Relaxed surfaces of Hg2ZnTe3 (Cc)

Miller indices refer to the conventional cell with roughly a = 7.9 Å, b = 13.8 Å, c = 7.9 Å, beta = 109.3°. A slab's termination, or an adsorbate's site, needn't be the most stable one. Unless it was free, the lattice is the bulk crystal's, which may come from another functional.

A (13-3) slab (20 Hg, 30 Te and 10 Zn atoms), relaxed in r2SCAN+rVV10 with the first 12 atoms held:
60
Lattice="13.5041 0 0 4.4966 12.7583 0 0 0 23.5392" pbc="T T F"
Te 15.112 11.967 11.629
Hg 3.94 0.852 11.737
Zn 8.435 7.201 11.746
Zn 8.483 0.757 11.792
Hg 12.961 0.779 11.791
Te 15.242 5.408 11.756
Te 6.309 5.648 11.806
Te 10.588 5.686 11.771
Hg 13.01 7.133 11.806
Hg 3.938 7.184 11.773
Te 10.791 12.051 11.79
Te 6.223 11.869 11.91
Te 6.337 5.557 7.013
Te 10.567 5.56 6.978
Te 6.339 11.913 7.042
Te 10.5 11.922 7.003
Te 15.221 11.694 7.123
Te 15.201 5.285 7.173
Hg 8.404 0.266 7.821
Hg 12.98 0.364 7.846
Hg 3.962 6.723 7.839
Hg 12.934 6.724 7.839
Zn 3.925 0.437 7.862
Zn 8.459 6.765 7.856
Te 3.888 2.474 9.436
Hg 6.265 4.096 9.404
Hg 10.653 4.121 9.375
Zn 15.182 10.429 9.417
Hg 6.231 10.459 9.427
Hg 10.686 10.481 9.403
Zn 1.711 4.007 9.461
Te 3.844 8.91 9.536
Te 13.02 2.535 9.558
Te 8.465 8.682 9.572
Te 13.039 8.887 9.565
Te 8.464 2.334 9.67
Te 8.393 8.834 13.85
Te 8.505 2.288 13.961
Te 13.045 2.491 14.024
Te 3.88 2.551 14.003
Te 4.025 8.9 14.027
Zn 1.689 4.035 14.056
Te 12.988 8.742 14.116
Zn 6.234 10.356 14.113
Hg 15.209 10.555 14.111
Hg 6.281 4.07 14.202
Hg 10.71 4.115 14.158
Hg 10.714 10.457 14.176
Hg 12.994 0.308 15.741
Hg 3.985 0.366 15.692
Zn 8.471 0.382 15.689
Hg 3.958 6.705 15.729
Zn 12.965 6.697 15.669
Hg 8.502 6.809 15.726
Te 15.096 5.382 16.3
Te 6.257 11.634 16.4
Te 10.842 11.945 16.549
Te 15.087 11.94 16.544
Te 6.258 5.455 16.634
Te 10.828 5.553 16.562

A (22-1) slab (16 Hg, 24 Te and 8 Zn atoms), relaxed in r2SCAN+rVV10 with the first 17 atoms held:
48
Lattice="7.8099 0 0 1.3251 14.8795 0 0 0 27.0741" pbc="T T F"
Te 6.878 2.891 11.359
Hg 4.187 3.729 11.537
Te 4.093 6.505 11.996
Zn 1.602 7.348 12.119
Te 1.519 9.969 12.512
Zn 6.896 10.974 12.72
Te 6.953 13.582 13.193
Hg 4.33 14.617 13.273
Te 3.031 2.502 13.801
Hg 0.35 3.373 13.83
Te 8.223 6.173 14.155
Hg 5.532 7.008 14.368
Te 5.598 9.809 14.694
Hg 2.907 10.646 14.873
Te 2.813 13.422 15.331
Zn 8.132 14.266 15.455
Te 6.724 2.007 15.847
Te 7.082 3.146 7.032
Te 4.341 7.468 7.294
Hg 5.177 4.91 7.433
Te 1.684 10.839 7.84
Hg 1.857 8.141 8.4
Te 6.834 14.593 8.406
Hg 7.141 11.91 8.876
Te 2.95 3.144 9.1
Zn 0.403 3.789 9.22
Zn 3.308 0.603 9.399
Hg 5.571 7.624 9.796
Te 8.161 6.48 9.957
Hg 2.881 11.315 10.311
Te 5.559 10.382 10.556
Hg 6.697 0.136 10.909
Te 2.969 14.11 10.852
Zn 4.224 2.921 16.119
Te 4.285 5.598 16.498
Hg 1.592 6.561 16.685
Te 1.736 9.4 17.13
Hg 6.785 10.21 17.186
Te 6.695 13.115 17.364
Hg 0.609 3.095 17.739
Hg 3.91 14.311 17.746
Zn 5.865 6.62 18.242
Te 3.113 2.046 18.348
Zn 3.507 10.199 18.81
Hg 8.782 12.893 18.947
Te 8.088 5.544 18.961
Te 5.644 8.928 19.413
Te 3.342 12.513 20.018

A (110) slab (8 Hg, 12 Te and 4 Zn atoms), relaxed in r2SCAN+rVV10 with the first 8 atoms held:
24
Lattice="7.7853 0 0 1.284 7.7037 0 0 0 26.2613" pbc="T T F"
Hg 5.183 4.678 11.373
Te 6.446 7.196 11.576
Hg 1.278 6.693 12.498
Te 1.269 1.504 12.669
Hg 3.886 1.004 13.593
Te 5.113 3.519 13.944
Hg 7.792 3.045 14.67
Te 1.392 5.474 15.047
Te 7.585 7.191 7.147
Hg 6.941 4.848 8.149
Te 2.635 1.416 8.268
Hg 2.238 6.981 8.597
Zn 4.935 0.586 9.191
Te 6.55 2.765 9.715
Zn 1.438 2.554 10.299
Te 2.493 5 10.498
Zn 3.864 4.976 15.838
Te 5.379 7.167 15.947
Zn 7.903 6.885 16.96
Te 7.7 1.586 17.065
Hg 2.703 1.527 17.18
Te 3.698 3.866 18.197
Hg 6.415 3.959 18.383
Te 8.182 5.763 19.213
